Relaxed structures from a DFT study of MoO2(C2H5)F adsorbed on Mo(110)

They can include metastable forms and reference structures, such as a clean host or a free molecule. Learned potentials proposed many of the starting structures, and made any amorphous part.

A slab (C2FH5Mo65O2), relaxed in rev-vdW-DF2 with the first 32 atoms held:
75
Lattice="10.9074 0 0 -3.6358 10.2836 0 0 0 25" pbc="T T F"
Mo 0 0 6
Mo 2.727 0 6
Mo 5.454 0 6
Mo 8.181 0 6
Mo -0.909 2.571 6
Mo 1.818 2.571 6
Mo 4.545 2.571 6
Mo 7.272 2.571 6
Mo -1.818 5.142 6
Mo 0.909 5.142 6
Mo 3.636 5.142 6
Mo 6.363 5.142 6
Mo -2.727 7.713 6
Mo 0 7.713 6
Mo 2.727 7.713 6
Mo 5.454 7.713 6
Mo 0.909 1.285 8.226
Mo 3.636 1.285 8.226
Mo 6.363 1.285 8.226
Mo 9.089 1.285 8.226
Mo 0 3.856 8.226
Mo 2.727 3.856 8.226
Mo 5.454 3.856 8.226
Mo 8.181 3.856 8.226
Mo -0.909 6.427 8.226
Mo 1.818 6.427 8.226
Mo 4.545 6.427 8.226
Mo 7.272 6.427 8.226
Mo -1.818 8.998 8.226
Mo 0.909 8.998 8.226
Mo 3.636 8.998 8.226
Mo 6.363 8.998 8.226
Mo 2.705 0.008 10.443
Mo -1.808 5.165 10.439
Mo 1.799 10.265 10.438
Mo 10.898 0.009 10.475
Mo 1.821 2.566 10.467
Mo 4.529 2.575 10.473
Mo 7.278 2.566 10.475
Mo 9.995 2.573 10.476
Mo 0.911 5.14 10.463
Mo 3.646 5.144 10.473
Mo 6.368 5.145 10.468
Mo -2.729 7.72 10.457
Mo 0.002 7.718 10.469
Mo 2.742 7.697 10.456
Mo 5.456 7.71 10.468
Mo 4.545 10.266 10.467
Mo 6.314 1.255 12.524
Mo 0.892 8.993 12.539
Mo 0.971 1.294 12.602
Mo -0.014 3.868 12.598
Mo 2.662 3.941 12.59
Mo -0.936 6.399 12.576
Mo 4.556 6.443 12.615
Mo 7.259 6.408 12.624
Mo 1.844 6.456 12.616
Mo -1.799 9.025 12.615
Mo 6.456 8.951 12.593
Mo 3.645 1.344 12.698
Mo 8.153 3.827 12.671
Mo 5.409 3.889 12.72
Mo 3.697 9.027 12.674
Mo 9.179 1.282 12.791
O 5.093 2.224 13.945
O 7.573 0.41 13.959
H 10.13 1.472 14.644
Mo 7.34 2.375 14.606
C 9.33 1.952 15.33
H 9.817 2.897 15.62
F 6.913 3.58 16.008
H 8.73 0.03 16.211
C 9.17 0.991 16.515
H 10.144 0.777 16.987
H 8.523 1.433 17.29

A slab (C2FH5Mo65O2), relaxed in rev-vdW-DF2 with the first 32 atoms held:
75
Lattice="10.9074 0 0 -3.6358 10.2836 0 0 0 25" pbc="T T F"
Mo 0 0 6
Mo 2.727 0 6
Mo 5.454 0 6
Mo 8.181 0 6
Mo -0.909 2.571 6
Mo 1.818 2.571 6
Mo 4.545 2.571 6
Mo 7.272 2.571 6
Mo -1.818 5.142 6
Mo 0.909 5.142 6
Mo 3.636 5.142 6
Mo 6.363 5.142 6
Mo -2.727 7.713 6
Mo 0 7.713 6
Mo 2.727 7.713 6
Mo 5.454 7.713 6
Mo 0.909 1.285 8.226
Mo 3.636 1.285 8.226
Mo 6.363 1.285 8.226
Mo 9.089 1.285 8.226
Mo 0 3.856 8.226
Mo 2.727 3.856 8.226
Mo 5.454 3.856 8.226
Mo 8.181 3.856 8.226
Mo -0.909 6.427 8.226
Mo 1.818 6.427 8.226
Mo 4.545 6.427 8.226
Mo 7.272 6.427 8.226
Mo -1.818 8.998 8.226
Mo 0.909 8.998 8.226
Mo 3.636 8.998 8.226
Mo 6.363 8.998 8.226
Mo 3.663 5.161 10.445
Mo 7.24 10.248 10.438
Mo 5.454 0.006 10.458
Mo 8.159 0.013 10.456
Mo 1.807 2.572 10.454
Mo 4.54 2.584 10.473
Mo 7.268 2.574 10.472
Mo 9.98 2.574 10.477
Mo -1.805 5.14 10.475
Mo 0.92 5.136 10.466
Mo 6.382 5.144 10.458
Mo -2.709 7.699 10.466
Mo -0.001 7.706 10.463
Mo 2.723 7.722 10.452
Mo 5.451 7.712 10.476
Mo -0.906 10.267 10.476
Mo 0.855 1.237 12.508
Mo 6.363 1.273 12.607
Mo 8.092 3.91 12.596
Mo -0.905 6.433 12.614
Mo 1.794 6.434 12.606
Mo 4.539 6.436 12.559
Mo 7.296 6.439 12.615
Mo 0.992 8.931 12.594
Mo 3.641 9.039 12.617
Mo 6.35 8.992 12.553
Mo 3.663 1.208 12.667
Mo 9.097 1.335 12.705
Mo 5.42 3.792 12.676
Mo -0.004 3.862 12.73
Mo 2.751 3.891 12.699
Mo -1.774 9.03 12.684
O 2.17 0.571 13.999
O -0.311 2.16 14.005
Mo 1.727 2.558 14.538
H 4.984 3.491 14.69
C 3.889 3.842 14.699
H 4.375 5.941 15.072
H 3.579 2.948 15.362
C 3.83 5.108 15.562
H 2.796 5.437 15.731
F 1.179 3.64 16.01
H 4.31 4.96 16.545

A slab (C2FH5Mo65O2), relaxed in rev-vdW-DF2 with the first 32 atoms held:
75
Lattice="10.9074 0 0 -3.6358 10.2836 0 0 0 25" pbc="T T F"
Mo 0 0 6
Mo 2.727 0 6
Mo 5.454 0 6
Mo 8.181 0 6
Mo -0.909 2.571 6
Mo 1.818 2.571 6
Mo 4.545 2.571 6
Mo 7.272 2.571 6
Mo -1.818 5.142 6
Mo 0.909 5.142 6
Mo 3.636 5.142 6
Mo 6.363 5.142 6
Mo -2.727 7.713 6
Mo 0 7.713 6
Mo 2.727 7.713 6
Mo 5.454 7.713 6
Mo 0.909 1.285 8.226
Mo 3.636 1.285 8.226
Mo 6.363 1.285 8.226
Mo 9.089 1.285 8.226
Mo 0 3.856 8.226
Mo 2.727 3.856 8.226
Mo 5.454 3.856 8.226
Mo 8.181 3.856 8.226
Mo -0.909 6.427 8.226
Mo 1.818 6.427 8.226
Mo 4.545 6.427 8.226
Mo 7.272 6.427 8.226
Mo -1.818 8.998 8.226
Mo 0.909 8.998 8.226
Mo 3.636 8.998 8.226
Mo 6.363 8.998 8.226
Mo 9.993 2.527 10.422
Mo 2.744 7.732 10.436
Mo 7.278 10.255 10.432
Mo 2.715 0.003 10.47
Mo 5.448 0.005 10.46
Mo 1.806 2.57 10.485
Mo 4.534 2.584 10.47
Mo 7.264 2.573 10.465
Mo 3.635 5.143 10.48
Mo 6.368 5.146 10.452
Mo 9.089 5.13 10.454
Mo 0.915 5.155 10.5
Mo -2.707 7.699 10.474
Mo 0.006 7.709 10.467
Mo 5.457 7.709 10.463
Mo 4.543 10.277 10.462
Mo 3.721 1.264 12.578
Mo 6.38 1.294 12.61
Mo 9.101 1.262 12.558
Mo -0.114 3.829 12.603
Mo 5.418 3.866 12.612
Mo 8.156 3.864 12.606
Mo 4.599 6.424 12.585
Mo 7.27 6.417 12.589
Mo 1.807 6.514 12.629
Mo 0.944 8.994 12.601
Mo 3.646 9.005 12.579
Mo 6.381 9.023 12.599
Mo -1.83 9.065 12.583
Mo 0.943 1.291 12.687
Mo 2.787 3.875 12.802
Mo -0.897 6.435 12.808
O 1.256 2.856 13.902
O 2.273 5.289 14.29
H -1.381 7.377 14.472
Mo 0.402 5.048 14.694
C -0.714 6.779 15.248
H 0.867 8.293 15.342
H -1.505 6.363 15.897
C 0.074 7.865 15.983
F -0.466 4.121 16.106
H -0.574 8.695 16.314
H 0.564 7.448 16.876

A slab (C2FH5Mo65O2), relaxed in rev-vdW-DF2 with the first 32 atoms held:
75
Lattice="10.9074 0 0 -3.6358 10.2836 0 0 0 25" pbc="T T F"
Mo 0 0 6
Mo 2.727 0 6
Mo 5.454 0 6
Mo 8.181 0 6
Mo -0.909 2.571 6
Mo 1.818 2.571 6
Mo 4.545 2.571 6
Mo 7.272 2.571 6
Mo -1.818 5.142 6
Mo 0.909 5.142 6
Mo 3.636 5.142 6
Mo 6.363 5.142 6
Mo -2.727 7.713 6
Mo 0 7.713 6
Mo 2.727 7.713 6
Mo 5.454 7.713 6
Mo 0.909 1.285 8.226
Mo 3.636 1.285 8.226
Mo 6.363 1.285 8.226
Mo 9.089 1.285 8.226
Mo 0 3.856 8.226
Mo 2.727 3.856 8.226
Mo 5.454 3.856 8.226
Mo 8.181 3.856 8.226
Mo -0.909 6.427 8.226
Mo 1.818 6.427 8.226
Mo 4.545 6.427 8.226
Mo 7.272 6.427 8.226
Mo -1.818 8.998 8.226
Mo 0.909 8.998 8.226
Mo 3.636 8.998 8.226
Mo 6.363 8.998 8.226
Mo 3.657 5.134 10.441
Mo 0.927 5.161 10.438
Mo 4.532 10.262 10.44
Mo 5.451 0.002 10.463
Mo 1.834 2.568 10.475
Mo 4.543 2.574 10.467
Mo 7.275 2.569 10.476
Mo 9.992 2.579 10.474
Mo 6.372 5.133 10.475
Mo -1.819 5.161 10.467
Mo -2.729 7.715 10.469
Mo -0.014 7.73 10.458
Mo 2.725 7.708 10.47
Mo 5.456 7.706 10.456
Mo -0.919 10.282 10.472
Mo 7.267 10.281 10.466
Mo 0.045 3.89 12.527
Mo 1.834 6.43 12.54
Mo 3.702 1.201 12.586
Mo 6.381 1.281 12.622
Mo 5.388 3.856 12.593
Mo 4.524 6.402 12.617
Mo 7.176 6.475 12.592
Mo -1.83 8.984 12.614
Mo 0.881 8.969 12.618
Mo 3.664 9.021 12.57
Mo 6.376 9.017 12.625
Mo 0.957 1.253 12.722
Mo 9.126 1.313 12.661
Mo 2.716 3.797 12.699
Mo -0.967 6.397 12.678
Mo 8.09 3.861 12.794
O 1.269 2.916 13.946
O -1.224 4.728 13.965
Mo 9.925 2.753 14.592
H 7.202 3.816 14.662
H 6.777 1.264 14.98
C 7.911 3.127 15.27
C 7.068 1.974 15.791
F 10.326 1.555 16.012
H 8.177 3.835 16.088
H 6.134 2.308 16.273
H 7.642 1.364 16.505

A slab (C2FH5Mo65O2), relaxed in rev-vdW-DF2 with the first 32 atoms held:
75
Lattice="10.9074 0 0 -3.6358 10.2836 0 0 0 25" pbc="T T F"
Mo 0 0 6
Mo 2.727 0 6
Mo 5.454 0 6
Mo 8.181 0 6
Mo -0.909 2.571 6
Mo 1.818 2.571 6
Mo 4.545 2.571 6
Mo 7.272 2.571 6
Mo -1.818 5.142 6
Mo 0.909 5.142 6
Mo 3.636 5.142 6
Mo 6.363 5.142 6
Mo -2.727 7.713 6
Mo 0 7.713 6
Mo 2.727 7.713 6
Mo 5.454 7.713 6
Mo 0.909 1.285 8.226
Mo 3.636 1.285 8.226
Mo 6.363 1.285 8.226
Mo 9.089 1.285 8.226
Mo 0 3.856 8.226
Mo 2.727 3.856 8.226
Mo 5.454 3.856 8.226
Mo 8.181 3.856 8.226
Mo -0.909 6.427 8.226
Mo 1.818 6.427 8.226
Mo 4.545 6.427 8.226
Mo 7.272 6.427 8.226
Mo -1.818 8.998 8.226
Mo 0.909 8.998 8.226
Mo 3.636 8.998 8.226
Mo 6.363 8.998 8.226
Mo 5.482 7.746 10.434
Mo -0.917 10.277 10.444
Mo 0.005 0.003 10.472
Mo 8.188 0.001 10.451
Mo 1.811 2.551 10.452
Mo 4.537 2.568 10.465
Mo 7.269 2.565 10.46
Mo 9.987 2.576 10.455
Mo -1.809 5.146 10.47
Mo 0.934 5.124 10.481
Mo 3.624 5.13 10.464
Mo 6.38 5.147 10.477
Mo -2.711 7.702 10.463
Mo 0.01 7.695 10.482
Mo 2.717 7.723 10.472
Mo 1.819 10.279 10.465
Mo 0.91 1.264 12.544
Mo 4.564 6.467 12.512
Mo 3.677 1.247 12.601
Mo 6.372 1.338 12.591
Mo 9.081 1.254 12.614
Mo 8.287 3.79 12.609
Mo 0.003 3.874 12.609
Mo -0.953 6.413 12.603
Mo -1.823 8.955 12.61
Mo 0.812 9.046 12.618
Mo 6.329 9 12.57
Mo 5.553 3.812 12.681
Mo 2.721 3.897 12.746
Mo 7.279 6.338 12.689
Mo 3.637 8.938 12.68
Mo 1.886 6.423 12.81
O 2.142 8.181 13.857
O 5.688 5.506 14.004
H 2.682 2.494 14.242
Mo 3.782 5.258 14.652
C 3.036 3.249 15.07
H 3.944 2.752 15.456
H 1.009 3.77 15.734
C 1.894 3.224 16.094
F 2.994 5.944 16.232
H 1.59 2.184 16.306
H 2.211 3.69 17.036
